Relaxed surfaces of SrPtGe2Si2O10 (P-421c)

Miller indices refer to the conventional cell with roughly a = 7.5 Å, c = 16.3 Å. A slab's termination, or an adsorbate's site, needn't be the most stable one. Unless it was free, the lattice is the bulk crystal's, which may come from another functional.

A (001) slab (8 Ge, 40 O, 4 Pt, 8 Si and 4 Sr atoms), relaxed in r2SCAN with the first 28 atoms held:
64
Lattice="7.564 0 0 0 7.564 0 0 0 31.5584" pbc="T T F"
Ge 5.741 2.441 13.323
Ge 1.823 5.123 13.323
Si 1.373 1.915 13.379
Si 6.191 5.649 13.379
O 7.332 1.835 13.706
O 1.936 3.409 13.715
O 5.628 4.155 13.715
O 0.232 5.729 13.706
Pt 3.782 0 14.361
O 1.949 0.834 14.411
O 4.592 1.837 14.445
O 2.972 5.727 14.445
O 5.615 6.73 14.411
Sr 0 0 15.779
Sr 3.782 3.782 15.779
O 6.73 1.949 17.147
O 1.837 2.972 17.113
O 5.727 4.592 17.113
O 0.834 5.615 17.147
Pt 0 3.782 17.198
O 4.155 1.936 17.843
O 3.409 5.628 17.843
O 1.835 0.232 17.853
O 5.729 7.332 17.853
Si 5.649 1.373 18.18
Ge 2.441 1.823 18.235
Ge 5.123 5.741 18.235
Si 1.915 6.191 18.18
Sr 3.782 3.782 8.323
O 1.398 2.346 8.842
O 6.166 5.218 8.842
O 5.866 2.675 8.977
Pt 0 3.782 8.996
O 1.698 4.889 8.977
O 3.72 1.685 9.83
O 3.844 5.879 9.83
O 5.987 0.256 9.96
O 1.577 7.308 9.96
Ge 1.989 1.41 10.145
Si 5.334 1.705 10.139
Si 2.23 5.859 10.139
Ge 5.575 6.153 10.145
O 5.522 2.31 11.619
O 2.042 5.254 11.619
O 1.633 1.715 11.806
O 5.931 5.849 11.806
O 5.903 1.615 19.739
O 1.661 5.949 19.739
O 2.306 2.038 19.948
O 5.258 5.526 19.948
Ge 6.141 2.033 21.381
Ge 1.423 5.531 21.381
Si 1.821 2.302 21.469
Si 5.743 5.262 21.469
O 0.292 1.701 21.679
O 5.813 3.671 21.726
O 1.751 3.893 21.726
O 7.272 5.863 21.679
Pt 3.782 0 22.559
O 5.531 1.003 22.621
O 2.66 1.65 22.644
O 4.904 5.914 22.644
O 2.033 6.561 22.621
Sr 0 0 23.424

A (101) slab (16 Ge, 80 O, 8 Pt, 16 Si and 8 Sr atoms), relaxed in r2SCAN with the first 64 atoms held:
128
Lattice="7.564 0 0 0 17.8412 0 0 0 31.3236" pbc="T T F"
O 1.833 12.145 12.614
Ge 5.741 7.369 12.779
O 4.616 15.096 12.764
O 1.835 2.331 12.86
O 4.592 6.097 12.851
O 7.191 15.721 13.071
O 7.332 6.766 13.166
Si 1.373 7.096 13.233
O 5.729 2.134 13.28
Pt 0 11.746 13.348
Ge 1.341 16.028 13.339
O 5.423 8.79 13.699
Si 5.697 15.787 13.723
O 1.949 5.703 13.774
O 1.571 17.681 13.762
Sr 0 4.11 13.949
Sr 3.782 13.031 13.949
O 5.731 11.438 14.124
O 5.353 17.301 14.137
Si 1.915 1.354 14.175
O 1.641 8.351 14.199
Ge 5.123 1.113 14.559
Pt 3.782 5.395 14.551
O 1.947 15.007 14.619
Si 5.155 10.045 14.666
O 3.55 10.375 14.732
O 3.409 1.42 14.828
O 0.81 11.044 15.047
O 5.617 14.811 15.038
O 0.834 2.045 15.135
Ge 1.959 9.772 15.119
O 5.615 4.996 15.284
O 5.727 1.642 16.076
O 2.972 4.54 16.178
O 5.718 9.716 16.161
Si 1.867 14.623 16.211
O 2.948 13.443 16.295
O 0.232 5.21 16.49
O 0.373 14.08 16.578
Ge 6.223 14.482 16.641
Si 6.191 5.472 16.701
Pt 0 1.222 16.773
O 1.846 9.4 16.837
O 5.923 7.019 17.046
O 2.211 15.91 17.109
Ge 1.823 5.299 17.201
O 5.619 12.979 17.207
Sr 3.782 2.507 17.374
Sr 0 11.427 17.374
O 1.837 0.956 17.542
Ge 5.605 8.635 17.548
O 5.993 15.865 17.64
O 2.141 6.915 17.703
O 5.628 4.535 17.912
Si 2.409 8.462 18.048
Pt 3.782 12.712 17.976
Ge 2.441 17.293 18.107
O 4.155 17.696 18.171
O 4.014 8.724 18.259
O 6.73 0.491 18.454
Si 5.649 17.153 18.538
O 1.936 4.218 18.587
O 6.754 9.395 18.571
O 1.945 12.292 18.673
O 2.312 0.55 7.963
Pt 4.137 8.2 8.4
O 6.041 8.3 8.516
O 2.481 7.652 9.141
O 0.245 16.963 9.207
Si 1.847 17.652 9.242
O 2.648 16.241 9.53
O 2.041 12.336 9.939
Si 6.333 8.851 10.007
Sr 0.892 14.359 10.007
Ge 6.481 17.502 10.151
O 0.322 9.127 10.275
O 5.669 10.337 10.267
O 5.502 16.124 10.26
O 2.343 3.662 10.468
Ge 1.945 8.603 10.52
O 1.621 0.687 10.613
Sr 3.926 5.326 10.568
O 6.511 1.193 10.884
O 5.73 7.77 11.073
Pt 3.736 15.814 11.108
Ge 2.409 2.142 11.177
O 5.613 3.725 11.211
O 2.743 9.984 11.193
Si 2.56 11.622 11.228
O 4.029 1.463 11.398
Ge 5.763 11.554 11.464
Si 5.424 2.233 11.645
O 4.139 12.094 11.672
O 6.895 12.816 11.68
O 1.994 7.357 11.752
O 1.984 15.338 11.907
O 1.852 8.898 19.496
O 4.576 11.97 19.576
Ge 5.761 4.453 19.684
O 1.826 17.004 19.713
O 7.405 5.026 19.924
O 7.176 12.202 19.857
O 5.35 2.847 20.039
Si 1.218 4.178 20.084
O 5.663 16.766 20.131
O 4.781 5.808 20.196
Pt 7.551 8.532 20.199
Ge 1.271 12.776 20.261
O 1.039 14.562 20.304
O 1.131 2.722 20.63
Si 5.74 12.407 20.672
Sr 6.976 1.248 20.814
Si 1.904 15.818 20.821
O 5.76 8.199 20.887
Sr 3.976 9.884 20.918
O 5.786 14.011 20.998
O 2.125 5.163 21.085
O 3.398 15.307 21.092
Ge 5.096 15.543 21.272
Ge 2.06 6.81 21.471
Si 5.169 6.771 21.472
O 3.619 7.427 21.857
O 0.846 7.917 21.88
O 5.47 11.433 21.867
O 1.4 16.562 22.203
O 5.939 6.091 22.636
O 5.439 16.382 22.794
Pt 7.3 16.22 22.973

A (110) slab (16 Ge, 80 O, 8 Pt, 16 Si and 8 Sr atoms), relaxed in r2SCAN with the first 48 atoms held:
128
Lattice="10.6971 0 0 0 16.1584 0 0 0 27.7032" pbc="T T F"
O 9.894 1.334 11.904
O 0.789 6.711 11.883
O 6.152 9.413 11.904
O 4.56 14.79 11.883
O 6.39 6.015 12.283
O 9.656 14.094 12.283
O 4.215 2.074 12.39
O 1.134 10.153 12.39
O 9.236 6.006 12.718
O 6.81 14.085 12.718
O 1.569 2.064 12.81
O 3.78 10.143 12.81
O 3.401 6.745 13.049
O 1.948 14.825 13.049
O 7.317 1.368 13.063
O 8.729 9.447 13.063
Ge 7.682 5.623 13.414
Ge 8.364 13.703 13.414
Si 3.024 2.4 13.469
Si 2.325 10.48 13.469
O 7.62 3.947 13.803
O 8.426 12.026 13.803
Sr 0 0 13.852
Sr 5.349 0 13.852
O 3.077 3.947 13.901
Sr 0 8.079 13.852
Sr 5.349 8.079 13.852
O 2.271 12.026 13.901
Si 7.674 2.4 14.235
Si 8.372 10.48 14.235
Ge 3.015 5.623 14.289
Ge 2.333 13.703 14.289
O 3.38 1.368 14.64
O 1.968 9.447 14.64
O 7.296 6.745 14.655
O 8.749 14.825 14.655
O 9.128 2.064 14.893
O 6.917 10.143 14.893
O 1.461 6.006 14.985
O 3.887 14.085 14.985
O 6.482 2.074 15.313
O 9.563 10.153 15.313
O 4.307 6.015 15.42
O 1.041 14.094 15.42
O 0.803 1.334 15.799
O 9.908 6.711 15.82
O 4.545 9.413 15.799
O 6.137 14.79 15.82
O 2.524 10.899 7.749
O 2.182 3.339 7.975
Sr 0.465 9.379 8.112
O 8.939 8.044 8.183
O 2.365 0.531 8.298
Si 2.404 2.071 8.84
Ge 7.724 14.895 8.896
Sr 0.27 15.908 9.106
Si 2.811 11.472 9.194
Sr 4.341 15.62 9.263
O 8.554 0.317 9.532
O 3.188 13.058 9.525
Ge 8.355 7.258 9.582
O 9.181 13.926 9.561
O 3.867 2.024 9.66
O 6.948 6.165 9.657
O 1.287 11.027 9.825
O 1.164 1.91 10.024
O 3.92 10.501 10.01
O 9.604 6.09 10.092
O 6.381 14.211 10.067
O 4.47 6.255 10.453
O 9.999 9.213 10.452
O 0.82 13.894 10.491
O 6.075 1.006 10.619
O 5.852 3.945 10.749
Si 5.891 5.592 10.754
Si 10.021 13.432 10.845
Ge 5.054 2.408 10.864
Pt 8.039 9.184 11.092
Ge 0.159 10.59 11.051
O 9.709 11.868 11.149
Pt 7.977 1.085 11.213
Pt 2.713 6.406 11.259
Pt 2.647 14.067 11.26
Ge 0.446 2.472 11.499
O 0.039 4.147 11.506
Si 10.29 5.702 11.491
Ge 4.876 10.559 11.455
Si 5.783 13.759 11.505
O 5.479 12.181 11.64
O 0.221 4.109 16.091
Ge 5.744 10.627 16.103
O 5.088 12.214 16.149
Ge 10.27 2.486 16.222
Si 0.409 5.7 16.217
Si 4.903 13.823 16.24
Pt 8.036 6.122 16.432
Pt 7.942 14.021 16.39
Pt 2.753 1.138 16.53
Pt 2.609 9.245 16.516
O 4.632 3.808 16.719
O 0.829 11.791 16.717
Si 0.522 13.39 16.817
Ge 5.688 2.405 16.86
Si 4.832 5.398 16.858
Ge 10.36 10.477 16.872
O 4.677 1.021 17.095
O 0.702 9.096 17.125
O 9.682 13.594 17.075
O 6.257 5.989 17.221
O 1.158 6.205 17.608
O 6.566 10.301 17.589
O 4.133 14.252 17.62
O 9.43 2.4 17.726
O 8.824 4.962 17.717
Ge 2.579 7.195 17.747
Ge 2.699 15.248 17.811
O 7.277 12.88 17.917
O 6.894 2.906 17.991
O 3.829 6.02 17.999
O 1.438 14.062 17.988
O 9.13 10.804 18.051
Si 8.376 3.491 18.395
Si 7.625 11.391 18.437
O 2.366 0.627 18.501
O 3.131 8.697 18.489
Sr 5.586 9.306 19.518
O 8.532 3.843 19.913
O 7.143 10.934 19.882
